Relaxed structures from a DFT study of a Si dangling bond (backed by two Si and one Ge) near the interface of HfO2/SiO2 on Si0.75Ge0.25(001) strained to Si

They can include metastable forms and reference structures, such as a clean host or a free molecule. Learned potentials proposed many of the starting structures, and made any amorphous part.

A reaction's end (Ge22H5Hf33O130Si100, charge +1), relaxed in r2SCAN:
290
Lattice="10.8885 0 0 0 10.8885 0 1.0626 -0.3853 38.1647" pbc="T T T"
O 2.841 2.766 0.072
O 8.311 8.135 0.125
Si 4.046 3.863 0.223
Si 9.474 9.272 0.205
Si 1.592 1.75 0.323
Si 1.997 7.059 0.297
Si 4.069 9.389 0.279
Si 7.204 6.981 0.402
Si 7.502 1.803 0.487
Si 9.142 3.572 0.484
Ge 2.825 0.057 1.538
Si 0.242 8.139 1.502
Si 8.512 0.052 1.637
Si 5.675 2.774 1.607
Si 3.069 5.506 1.639
Ge 5.587 8.18 1.63
Ge 8.303 5.39 1.732
Ge 0.066 2.754 1.762
Si 4.293 1.374 2.936
Ge 1.556 4.209 2.995
Si 9.807 6.788 2.962
Si 1.52 9.522 2.969
Ge 7.018 9.613 2.969
Si 6.915 4.091 3.132
Si 4.335 6.805 3.11
Si 9.765 1.293 3.174
Ge 8.401 8.159 4.347
Si 5.611 0.04 4.372
Ge 2.931 2.734 4.355
Si 8.344 2.713 4.425
Si 0.201 5.506 4.434
Si 2.911 8.199 4.369
Si 5.65 5.471 4.513
Si 0.257 10.842 4.468
Si 1.588 1.366 5.802
Si 6.975 1.367 5.752
Si 4.258 4.102 5.783
Si 9.733 4.094 5.778
Si 7.041 6.828 5.822
Si 1.566 6.852 5.755
Si 4.285 9.547 5.767
Si 9.74 9.517 5.773
Ge 8.356 0.002 7.134
Ge 5.609 2.714 7.145
Si 2.965 0.04 7.166
Si 0.208 2.73 7.157
Ge 2.906 5.479 7.159
Si 8.409 5.471 7.171
Ge 11.068 8.145 7.17
Si 5.656 8.192 7.163
Si 9.737 1.366 8.525
Si 1.544 4.101 8.545
Ge 6.997 4.117 8.539
Si 4.315 6.817 8.544
Ge 1.569 9.564 8.543
Si 4.291 1.366 8.589
Si 9.724 6.796 8.6
Si 7.008 9.534 8.557
Si 5.688 0.019 9.934
Si 11.038 -0.001 9.913
Ge 8.356 2.694 9.945
Si 2.943 2.789 9.902
Si 11.1 5.444 9.948
Si 5.629 5.465 9.944
Si 8.361 8.185 9.941
Ge 2.96 8.17 9.958
Si 1.553 1.39 11.141
Si 9.706 4.104 11.277
Si 1.562 6.8 11.333
Si 6.981 6.833 11.282
Si 4.37 9.554 11.295
Si 7.002 1.333 11.392
Si 4.302 4.111 11.356
Si 9.698 9.538 11.355
Ge 2.957 0.099 12.521
Ge 11.053 2.653 12.553
Si 5.653 2.719 12.748
Si 2.972 5.525 12.716
Ge 8.345 5.482 12.669
Si 11.099 8.175 12.689
Si 8.335 -0.032 12.8
Ge 5.673 8.176 12.76
Ge 1.557 4.061 13.901
Si 1.648 9.586 13.894
Si 4.288 1.329 14.087
Si 9.771 1.3 14.077
Si 6.985 4.107 14.112
Si 9.744 6.838 14.081
Si 4.234 6.893 14.211
Ge 7.039 9.508 14.353
Si 2.634 2.49 15.244
Si 10.91 5.2 15.246
Si 0.548 0.161 15.323
Si 8.702 2.984 15.268
Si 5.854 5.727 15.442
Si 3.258 8.758 15.377
Si 5.06 10.409 15.402
Si 8.249 7.81 15.627
O 1.569 1.361 15.775
O 9.797 4.092 15.823
O 7.061 6.727 15.91
H 0.773 5.805 16.367
O 8.09 2.259 16.636
O 3.065 3.291 16.595
O 11.179 10.23 16.733
H 5.31 -0.038 16.821
O 5.18 5.293 16.87
O 2.481 8.647 16.855
O 8.896 8.045 17.131
Si 1.265 9.34 17.701
Si 7.87 2.783 18.123
Si 2.588 3.349 18.134
O 9.993 5.856 18.188
O 6.43 3.464 18.256
O 1.052 3.922 18.254
Si 5.287 4.643 18.324
H 6.731 0.857 18.409
Si 9.779 7.463 18.366
O 11.219 8.2 18.38
O 9.225 3.389 18.725
O 2.718 1.869 18.75
O 3.797 4.22 18.819
Si 10.514 4.463 18.846
O 1.928 10.243 18.875
O 7.411 1.299 18.951
O 5.93 5.598 19.459
Si 2.081 0.74 19.703
O 8.996 7.725 19.792
O 0.598 1.314 20.074
O 6.678 10.034 20.116
O 10.732 4.714 20.407
O 9.154 0.343 20.523
Si 7.554 0.451 20.482
O 2.947 0.551 21.047
Si 6.384 5.186 20.971
Si 10.418 1.074 21.231
O 7.828 4.516 21.209
Si 9.188 7.985 21.386
Hf 5.969 8.756 21.489
O 5.274 4.154 21.587
O 6.387 6.655 21.678
O 10.347 8.966 21.735
O 7.059 1.23 21.763
O 3.231 5.745 21.816
Hf 9.705 4.473 22.02
O 4.119 8.212 21.989
O 10.025 2.433 22.075
O 9.306 6.581 22.241
O 7.849 8.581 22.205
O 2.849 3.127 22.325
Si 3.876 4.359 22.348
O 1.524 7.687 22.303
O 11.012 0.279 22.503
Si 2.989 7.175 22.519
O 5.408 10.256 22.727
Hf 3.136 1.033 22.965
O 11.288 4.821 23.31
Hf 0.678 9.225 23.286
O 2.572 9.942 23.439
Hf 7.58 6.651 23.518
Hf 6.571 0.842 23.714
O 4.906 1.947 23.736
O 1.568 1.81 23.887
O 3.83 4.599 24.002
O 6.466 5.016 23.962
O 8.387 1.969 24.14
O 8.854 4.864 24.11
Hf 10.421 1.53 24.151
O 3.34 7.213 24.189
O 5.866 7.63 24.176
Hf 1.835 3.825 24.34
Hf 4.418 9.202 24.296
O 11.459 7.82 24.817
Hf 10.425 6.027 24.912
O 10.626 10.585 24.894
O 8.735 7.459 24.955
Hf 5.029 5.922 25.134
O 6.203 10.154 25.053
O 3.701 0.335 25.198
Hf 7.485 3.605 25.167
O 10.988 3.075 25.42
O 1.378 5.475 25.632
O 6.573 1.665 25.697
Hf 4.533 2.193 25.893
O 2.709 3 26.052
O 5.575 4.006 26.062
Hf 2.151 7.312 26.175
O 3.711 8.772 26.187
O 6.698 6.261 26.459
O 3.757 6.022 26.657
O 8.585 9.766 26.683
O 9.785 5.988 26.777
Hf 6.797 -0.26 26.935
O 1.442 0.768 26.994
Hf 8.29 7.584 26.957
O 1.272 9.111 27.025
Hf 10.505 10.407 26.959
O 7.986 3.75 27.05
Hf 3 10.466 27.072
O 9.908 1.444 27.174
Hf 0.93 2.706 27.331
O 4.684 0.87 27.499
O 6.487 8.794 27.712
Hf 6.504 4.91 28.044
O 1.948 6.902 28.228
O 9.962 7.945 28.18
O 7.257 1.126 28.344
O 10.378 3.905 28.356
Hf 8.868 2.485 28.535
O 2.238 3.781 28.472
O 4.904 3.648 28.579
Hf 3.372 5.462 28.652
O 8.01 6.172 28.699
Hf 9.943 5.843 28.923
O 5.22 6.371 28.997
O 2.756 9.724 29.024
O 10.611 10.33 29.03
Hf 0.825 8.503 29.143
Hf 5.594 1.877 29.366
O 0.916 1.86 29.489
O 7.295 3.468 29.551
Hf 5.758 8.311 29.552
O 5.407 10.472 29.802
O 3.724 1.501 30.041
O 11.066 6.924 30.266
O 9.272 1.876 30.422
Hf 2.347 2.959 30.36
O 2.905 5.096 30.532
O 7.375 8.189 30.523
Hf 10.893 0.482 30.746
Hf 3.608 10.356 30.677
O 9.53 4.666 30.884
O 4.391 8.46 31.036
O 0.899 9.353 31.044
O 5.84 2.506 31.386
Hf 7.921 3.24 31.555
O 1.939 0.853 31.746
O 1.041 3.681 31.8
Si 10.565 4.499 32.108
Si 7.701 8.392 32.095
O 3.488 3.367 32.225
O 7.06 4.924 32.219
Hf 11.154 7.862 32.311
O 9.869 0.089 32.428
O 2.383 7.203 32.412
O 9.162 7.829 32.356
O 7.453 9.942 32.457
Hf 2.505 5.175 32.62
Si 4.823 2.592 32.667
O 7.79 1.694 32.771
O 11.224 5.805 32.776
O 3.197 9.828 32.843
O 6.485 7.582 32.906
O 4.255 1.101 33.017
Si 8.394 0.237 33.074
Si 2.738 0.468 33.138
O 4.709 5.934 33.089
Hf 4.041 7.942 33.123
O 9.735 3.579 33.197
Si 6.36 5.928 33.241
O 5.432 3.309 33.997
O 11.184 8.717 34.092
O 1.913 0.774 34.453
O 2.426 5.179 34.575
O 8.247 0.053 34.694
O 7.171 5.828 34.651
Si 9.962 3.423 34.865
O 3.4 7.591 34.97
O 11.492 2.875 35.193
O 8.769 2.495 35.398
O 9.625 4.904 35.401
O 9.244 7.46 35.389
O 3.474 2.535 35.466
Si 5.102 2.788 35.528
Si 10.742 8.129 35.524
Si 1.941 1.956 35.577
Si 8.476 6.05 35.61
Si 2.422 6.429 35.602
Si 7.79 1.227 35.708
O 6.177 1.552 35.656
O 11.804 6.96 35.872
O 5.437 3.782 36.777
O 10.807 9.201 36.771
O 1.847 1.266 37.038
O 2.832 5.855 37.068
O 7.866 5.97 37.111
O 8.117 0.763 37.209
H 5.786 9.576 37.237
H 10.7 3.622 37.329
O 4.017 7.905 37.967

A reaction's end (Ge22H5Hf33O130Si100, charge +1), relaxed in r2SCAN:
290
Lattice="10.8885 0 0 0 10.8885 0 1.0626 -0.3853 38.1647" pbc="T T T"
O 2.842 2.767 0.06
O 8.312 8.134 0.122
Si 4.043 3.868 0.223
Si 9.472 9.275 0.214
Si 1.592 1.754 0.321
Si 1.995 7.062 0.3
Si 4.068 9.388 0.276
Si 7.205 6.983 0.408
Si 7.5 1.808 0.487
Si 9.141 3.575 0.483
Ge 2.825 0.059 1.534
Si 0.243 8.142 1.504
Si 8.508 0.056 1.639
Si 5.674 2.778 1.605
Si 3.067 5.508 1.64
Ge 5.586 8.184 1.63
Ge 8.304 5.391 1.734
Ge 0.066 2.757 1.76
Si 4.293 1.376 2.933
Ge 1.556 4.21 2.996
Si 9.809 6.79 2.963
Si 1.522 9.525 2.969
Ge 7.017 9.614 2.971
Si 6.915 4.092 3.132
Si 4.336 6.807 3.109
Si 9.767 1.296 3.172
Ge 8.402 8.16 4.347
Si 5.612 0.043 4.371
Ge 2.932 2.735 4.354
Si 8.346 2.714 4.425
Si 0.203 5.507 4.434
Si 2.913 8.201 4.367
Si 0.259 -0.043 4.467
Si 5.652 5.473 4.512
Si 1.59 1.367 5.801
Si 6.978 1.367 5.75
Si 4.26 4.104 5.781
Si 9.735 4.095 5.777
Si 7.043 6.83 5.821
Si 1.569 6.853 5.753
Si 4.287 9.548 5.766
Si 9.743 9.519 5.771
Ge 8.358 0.002 7.133
Ge 5.613 2.716 7.141
Si 2.968 0.041 7.163
Si 0.211 2.731 7.156
Ge 2.909 5.48 7.158
Si 8.412 5.472 7.168
Ge 11.071 8.147 7.167
Si 5.659 8.194 7.162
Si 9.741 1.367 8.523
Si 1.547 4.102 8.544
Ge 7.001 4.117 8.536
Si 4.319 6.817 8.542
Ge 1.573 9.564 8.539
Si 4.296 1.367 8.583
Si 9.727 6.796 8.596
Si 7.012 9.534 8.557
Si 5.694 0.023 9.93
Si 11.042 -0.002 9.908
Ge 8.361 2.697 9.943
Si 2.951 2.789 9.897
Si 11.1 5.444 9.945
Si 5.635 5.464 9.941
Si 8.365 8.181 9.938
Ge 2.964 8.171 9.952
Si 1.559 1.391 11.132
Si 9.708 4.107 11.279
Si 1.566 6.8 11.325
Si 6.99 6.825 11.282
Si 9.701 9.538 11.349
Si 4.376 9.556 11.286
Si 7.006 1.338 11.391
Si 4.312 4.108 11.354
Ge 2.964 0.101 12.51
Ge 11.06 2.653 12.543
Si 2.978 5.524 12.703
Ge 8.341 5.471 12.684
Ge 5.682 8.178 12.745
Si 11.1 8.173 12.681
Si 8.344 -0.029 12.792
Si 5.665 2.724 12.757
Ge 1.566 4.061 13.888
Si 1.652 9.585 13.877
Si 4.295 1.325 14.079
Si 9.778 1.307 14.065
Si 6.994 4.095 14.149
Si 9.752 6.834 14.078
Si 4.244 6.892 14.189
Ge 7.043 9.511 14.338
Si 2.644 2.49 15.231
Si 10.92 5.196 15.238
Si 0.555 0.166 15.303
Si 8.717 2.961 15.308
Si 3.267 8.752 15.348
Si 5.853 5.74 15.446
Si 5.061 10.399 15.39
Si 8.255 7.82 15.614
O 1.577 1.363 15.759
O 9.817 4.087 15.821
O 7.063 6.744 15.906
H 0.792 5.807 16.351
O 8.158 2.186 16.65
O 3.073 3.293 16.582
O 11.195 10.234 16.716
H 5.298 -0.071 16.811
O 2.493 8.639 16.831
O 5.147 5.362 16.874
O 8.89 8.075 17.127
Si 1.286 9.344 17.673
Si 7.856 2.694 18.145
Si 2.59 3.365 18.117
O 6.442 3.474 18.113
O 1.057 3.943 18.233
O 10.013 5.889 18.174
Si 5.307 4.619 18.283
Si 9.795 7.486 18.344
O 11.233 8.222 18.369
O 2.695 1.886 18.748
O 9.211 3.438 18.67
O 3.813 4.212 18.803
Si 10.495 4.464 18.8
O 1.964 10.241 18.846
O 7.482 1.419 19.087
H 6.612 9.879 19.158
O 5.959 5.539 19.452
Si 2.076 0.737 19.676
O 9.013 7.767 19.775
O 0.574 1.263 20.049
O 6.686 10.044 20.109
Si 7.596 0.603 20.446
O 10.727 4.703 20.375
O 9.149 0.253 20.654
O 2.933 0.556 21.035
Si 6.392 5.145 20.963
Si 10.437 1.031 21.243
O 7.83 4.481 21.253
Si 9.208 7.992 21.371
O 5.269 4.139 21.601
O 6.402 6.623 21.659
Hf 5.908 8.676 21.673
O 7.005 1.142 21.805
O 3.184 5.708 21.833
O 4.053 8.138 21.794
O 10.363 8.963 21.765
Hf 9.732 4.455 21.988
O 10.046 2.404 22.078
O 9.325 6.568 22.207
O 7.87 8.567 22.188
O 2.852 3.104 22.341
Si 3.871 4.342 22.352
O 1.491 7.655 22.351
O 11.089 0.277 22.515
Si 2.966 7.159 22.497
O 5.3 10.267 22.769
Hf 3.143 1.019 22.941
O 11.292 4.798 23.314
Hf 0.678 9.222 23.314
Hf 7.625 6.64 23.482
O 2.589 9.921 23.459
Hf 6.559 0.828 23.748
O 4.891 1.937 23.771
O 1.595 1.792 23.924
O 3.833 4.599 24.007
O 6.469 5.044 23.957
O 5.86 7.711 23.985
Hf 10.434 1.532 24.144
O 8.383 1.963 24.142
O 8.86 4.869 24.108
O 3.373 7.25 24.165
Hf 1.843 3.811 24.346
Hf 4.379 9.262 24.405
Hf 10.436 6.022 24.91
O 8.735 7.466 24.936
O 11.459 7.824 24.856
O 10.622 10.59 24.901
Hf 7.488 3.611 25.146
Hf 5.027 5.956 25.095
O 6.212 10.147 25.083
O 3.71 0.307 25.258
O 10.989 3.07 25.422
O 1.385 5.472 25.633
O 6.574 1.672 25.718
Hf 4.534 2.211 25.916
O 5.58 4.03 26.041
O 2.71 3.005 26.071
Hf 2.145 7.305 26.201
O 3.716 8.756 26.266
O 6.668 6.321 26.42
O 3.764 6.017 26.637
O 8.589 9.781 26.689
O 9.786 6.003 26.77
Hf 8.294 7.602 26.943
Hf 6.806 -0.242 26.966
O 1.444 0.775 27.016
O 7.986 3.775 27.029
Hf 10.509 10.421 26.971
O 1.277 9.123 27.051
Hf 2.995 10.475 27.134
O 9.909 1.457 27.193
Hf 0.924 2.715 27.341
O 4.69 0.889 27.526
O 6.499 8.807 27.725
Hf 6.492 4.931 28.001
O 1.948 6.901 28.237
O 9.96 7.953 28.183
O 7.263 1.146 28.361
O 10.376 3.928 28.355
Hf 8.864 2.513 28.54
O 4.901 3.657 28.54
O 2.232 3.785 28.481
Hf 3.373 5.459 28.651
O 7.994 6.193 28.663
Hf 9.929 5.86 28.924
O 5.217 6.377 28.983
O 10.601 10.337 29.037
O 2.741 9.737 29.074
Hf 0.813 8.514 29.163
Hf 5.592 1.905 29.362
O 0.905 1.87 29.491
O 7.282 3.498 29.539
Hf 5.764 8.308 29.558
O 5.421 10.477 29.8
O 3.726 1.516 30.043
O 11.057 6.926 30.269
O 9.263 1.901 30.422
Hf 2.337 2.962 30.369
O 2.925 5.095 30.532
O 7.375 8.172 30.536
Hf 3.641 10.374 30.702
Hf 10.882 0.492 30.755
O 9.513 4.688 30.879
O 4.404 8.469 31.046
O 11.741 9.361 31.061
O 5.822 2.541 31.378
Hf 7.905 3.26 31.554
O 1.929 0.862 31.744
O 1.026 3.701 31.788
Si 10.548 4.513 32.103
Si 7.69 8.398 32.108
O 3.463 3.367 32.242
O 7.053 4.944 32.222
Hf 11.139 7.87 32.331
O 9.851 0.116 32.431
O 2.375 7.211 32.408
O 9.15 7.836 32.377
O 7.442 9.953 32.446
Hf 2.491 5.185 32.622
Si 4.81 2.603 32.667
O 7.762 1.706 32.758
O 11.211 5.813 32.781
O 3.187 9.834 32.843
O 6.473 7.596 32.924
O 4.252 1.098 32.989
Si 8.372 0.253 33.07
Si 2.728 0.476 33.138
O 4.7 5.941 33.094
Hf 4.031 7.946 33.133
O 9.719 3.587 33.187
Si 6.351 5.939 33.252
O 5.424 3.313 33.996
O 11.176 8.731 34.103
O 1.909 0.782 34.452
O 2.416 5.189 34.573
O 8.224 0.064 34.687
O 7.162 5.834 34.659
Si 9.951 3.43 34.86
O 3.386 7.598 34.973
O 11.481 2.881 35.181
O 8.756 2.502 35.387
O 9.618 4.912 35.392
O 9.236 7.468 35.392
O 3.465 2.545 35.456
Si 5.092 2.797 35.531
Si 10.732 8.137 35.535
Si 1.933 1.965 35.577
Si 8.47 6.056 35.616
Si 2.411 6.434 35.608
Si 7.777 1.235 35.71
O 6.165 1.56 35.658
O 11.792 6.963 35.872
O 5.43 3.794 36.775
O 10.804 9.209 36.777
O 1.842 1.276 37.035
O 2.823 5.857 37.069
O 7.865 5.97 37.116
O 8.115 0.77 37.206
H 5.784 9.572 37.232
H 10.693 3.622 37.324
O 4.018 7.902 37.962

A reaction's end (Ge22H5Hf33O130Si100, charge +1), relaxed in HSE06:
290
Lattice="10.8885 0 0 0 10.8885 0 1.0626 -0.3853 38.1647" pbc="T T T"
O 2.844 2.755 0.112
Si 4.047 3.851 0.235
O 8.314 8.132 0.164
Si 9.478 9.263 0.215
Si 1.596 1.738 0.337
Si 1.999 7.058 0.296
Si 4.067 9.388 0.287
Si 7.206 6.978 0.412
Si 7.498 1.796 0.501
Si 9.133 3.56 0.503
Si 0.245 8.131 1.508
Si 8.514 0.044 1.641
Ge 2.826 0.051 1.554
Si 5.674 2.767 1.622
Si 3.069 5.502 1.638
Ge 5.583 8.175 1.637
Ge 8.299 5.382 1.746
Ge 0.062 2.744 1.77
Si 4.294 1.368 2.945
Ge 1.553 4.208 2.993
Si 9.81 6.782 2.964
Si 1.517 9.513 2.977
Ge 7.016 9.61 2.971
Si 6.91 4.084 3.143
Si 4.332 6.796 3.113
Si 9.762 1.283 3.18
Ge 8.4 8.152 4.343
Si 5.611 0.034 4.375
Ge 2.927 2.732 4.353
Si 8.344 2.706 4.426
Si 0.198 5.498 4.434
Si 2.91 8.191 4.369
Si 5.646 5.466 4.517
Si 0.256 10.835 4.471
Si 6.973 1.36 5.749
Si 1.563 6.845 5.749
Si 1.585 1.362 5.799
Si 4.252 4.099 5.781
Si 9.732 4.087 5.775
Si 7.039 6.825 5.82
Si 4.283 9.54 5.764
Si 9.737 9.511 5.77
Ge 8.353 -0.004 7.13
Ge 5.607 2.711 7.136
Si 2.965 0.036 7.155
Si 0.206 2.724 7.152
Ge 2.9 5.473 7.156
Si 8.407 5.466 7.161
Ge 11.065 8.139 7.162
Si 5.654 8.188 7.158
Si 9.734 1.363 8.517
Si 1.537 4.094 8.541
Ge 6.995 4.114 8.529
Si 4.314 6.812 8.534
Ge 1.566 9.562 8.529
Si 4.289 1.362 8.575
Si 9.719 6.789 8.588
Si 7.005 9.528 8.553
Si 5.69 0.025 9.92
Si 11.032 -0.008 9.898
Ge 8.354 2.693 9.938
Si 2.943 2.781 9.887
Si 11.086 5.436 9.937
Si 5.625 5.46 9.93
Ge 2.958 8.168 9.941
Si 8.357 8.174 9.928
Si 1.544 1.387 11.118
Si 4.308 4.097 11.337
Si 9.693 4.108 11.275
Si 1.554 6.796 11.305
Si 6.984 6.815 11.268
Si 9.691 9.535 11.336
Si 4.371 9.557 11.268
Si 6.997 1.338 11.387
Ge 2.964 0.106 12.491
Ge 11.051 2.652 12.53
Si 2.959 5.508 12.669
Ge 8.32 5.463 12.687
Ge 5.696 8.198 12.723
Si 11.076 8.152 12.659
Si 8.336 -0.032 12.779
Si 5.659 2.729 12.752
Si 1.615 9.591 13.838
Ge 1.556 4.061 13.877
Si 9.754 1.319 14.048
Si 4.279 1.339 14.066
Si 9.729 6.834 14.071
Si 4.263 6.857 14.126
Si 6.977 4.091 14.164
Ge 7.049 9.511 14.337
Si 2.634 2.499 15.232
Si 10.902 5.195 15.218
Si 3.335 8.776 15.164
Si 0.544 0.188 15.255
Si 8.698 2.953 15.327
Si 5.081 10.436 15.377
Si 5.845 5.747 15.461
Si 8.252 7.821 15.625
O 1.572 1.357 15.731
O 9.805 4.087 15.783
O 7.055 6.751 15.891
H 0.778 5.807 16.328
O 3.047 3.29 16.583
O 8.168 2.176 16.662
O 11.204 10.222 16.66
H 5.239 -0.103 16.817
O 5.091 5.444 16.879
O 2.444 8.561 16.85
O 8.905 8.068 17.118
H 2.754 7.78 17.328
Si 1.175 9.417 17.741
O 6.462 3.559 17.998
Si 2.578 3.38 18.128
Si 7.84 2.715 18.156
O 1.059 3.981 18.233
O 10.044 5.909 18.162
Si 5.309 4.654 18.273
Si 9.75 7.479 18.377
O 11.198 8.248 18.395
O 9.208 3.474 18.628
O 2.666 1.908 18.758
O 3.814 4.23 18.774
Si 10.489 4.479 18.819
O 1.972 10.281 18.815
O 7.413 1.52 19.127
O 5.946 5.563 19.445
Si 2.063 0.773 19.715
O 8.986 7.74 19.792
O 11.435 1.235 20.051
O 6.639 10.076 20.135
Si 7.504 0.549 20.411
O 10.706 4.717 20.381
O 9.105 0.267 20.566
O 2.926 0.56 21.04
Si 6.381 5.195 20.97
Si 10.359 1.023 21.22
O 7.817 4.529 21.231
Si 9.187 7.99 21.394
Hf 5.987 8.81 21.49
O 5.269 4.176 21.592
O 6.388 6.671 21.654
O 10.371 8.937 21.729
O 7.063 1.196 21.808
O 3.228 5.757 21.823
O 10.017 2.412 22.047
Hf 9.698 4.458 22.005
O 4.136 8.219 21.963
O 9.306 6.575 22.228
O 7.857 8.576 22.214
O 2.861 3.138 22.332
O 1.55 7.707 22.299
Si 3.878 4.374 22.357
O 10.994 0.266 22.5
Si 3.013 7.196 22.516
O 5.373 10.277 22.753
Hf 3.147 1.032 22.968
O 11.27 4.8 23.308
Hf 0.688 9.229 23.285
O 2.581 9.951 23.443
Hf 7.573 6.648 23.497
Hf 6.573 0.849 23.707
O 4.893 1.951 23.753
O 1.573 1.812 23.868
O 3.828 4.615 24.006
O 6.464 5.022 23.978
Hf 10.426 1.537 24.125
O 8.847 4.867 24.1
O 8.397 1.988 24.162
O 3.352 7.232 24.186
O 5.87 7.628 24.184
Hf 1.836 3.827 24.338
Hf 4.427 9.209 24.315
O 11.457 7.825 24.813
Hf 10.419 6.03 24.897
O 8.728 7.443 24.947
O 10.635 10.607 24.898
Hf 5.034 5.926 25.144
O 6.213 10.156 25.064
O 3.704 0.331 25.217
Hf 7.487 3.612 25.176
O 11.002 3.063 25.418
O 1.374 5.483 25.611
O 6.573 1.679 25.699
Hf 4.536 2.194 25.887
O 2.708 3.001 26.046
O 5.575 4.013 26.078
Hf 2.147 7.314 26.174
O 3.702 8.774 26.198
O 6.693 6.267 26.477
O 3.748 6.03 26.66
O 8.601 9.765 26.686
O 9.786 5.994 26.769
Hf 6.817 -0.252 26.932
O 1.451 0.77 27.015
Hf 8.296 7.58 26.951
O 1.272 9.116 27.033
Hf 10.519 10.425 26.956
O 7.979 3.754 27.067
Hf 3.007 10.468 27.085
O 9.923 1.455 27.2
Hf 0.93 2.707 27.327
O 4.688 0.882 27.506
O 6.504 8.81 27.725
Hf 6.506 4.917 28.055
O 1.936 6.896 28.224
O 9.967 7.929 28.186
O 7.258 1.135 28.349
O 10.381 3.91 28.361
Hf 8.867 2.495 28.543
O 2.241 3.776 28.476
O 4.908 3.663 28.607
Hf 3.37 5.463 28.65
O 8.017 6.173 28.701
Hf 9.95 5.852 28.915
O 5.212 6.385 29.001
O 2.761 9.716 29.036
O 10.617 10.324 29.03
Hf 0.824 8.505 29.141
Hf 5.594 1.879 29.368
O 0.917 1.863 29.513
O 7.294 3.465 29.568
Hf 5.766 8.322 29.557
O 5.402 10.472 29.803
O 3.729 1.502 30.056
O 11.063 6.928 30.272
O 9.264 1.868 30.427
Hf 2.352 2.962 30.363
O 2.895 5.095 30.531
O 7.377 8.203 30.54
Hf 10.889 0.479 30.745
Hf 3.611 10.359 30.685
O 9.54 4.644 30.913
O 0.893 9.35 31.045
O 4.408 8.473 31.055
O 5.852 2.49 31.403
Hf 7.926 3.235 31.562
O 1.944 0.84 31.758
O 1.061 3.68 31.819
Si 10.581 4.488 32.127
Si 7.712 8.399 32.105
O 3.507 3.379 32.22
O 7.072 4.915 32.247
Hf 11.159 7.856 32.307
O 9.877 0.091 32.436
O 2.397 7.205 32.42
O 9.171 7.837 32.363
O 7.465 9.944 32.48
Hf 2.516 5.18 32.617
Si 4.826 2.591 32.672
O 7.811 1.698 32.793
O 11.24 5.803 32.775
O 6.505 7.583 32.919
O 3.212 9.832 32.856
O 4.249 1.11 33.033
Si 8.409 0.239 33.086
Si 2.741 0.466 33.148
O 4.73 5.945 33.103
Hf 4.055 7.945 33.126
O 9.771 3.575 33.233
Si 6.378 5.933 33.254
O 5.425 3.3 34.012
O 11.187 8.702 34.101
O 1.919 0.774 34.463
O 2.439 5.19 34.577
O 8.264 0.054 34.708
O 7.186 5.834 34.667
Si 9.982 3.417 34.892
O 3.419 7.597 34.98
O 11.508 2.87 35.239
O 8.797 2.483 35.426
O 9.627 4.891 35.436
O 9.264 7.446 35.416
O 3.485 2.516 35.498
Si 5.109 2.773 35.537
Si 10.758 8.119 35.532
Si 1.953 1.942 35.595
Si 8.486 6.044 35.625
Si 2.443 6.436 35.6
Si 7.806 1.225 35.717
O 6.195 1.551 35.664
O 11.828 6.966 35.891
O 5.44 3.758 36.797
O 10.812 9.187 36.787
O 1.864 1.243 37.054
O 2.848 5.86 37.07
O 7.87 5.973 37.125
O 8.113 0.765 37.225
H 5.784 9.578 37.249
H 10.689 3.612 37.351
O 4.009 7.913 37.987
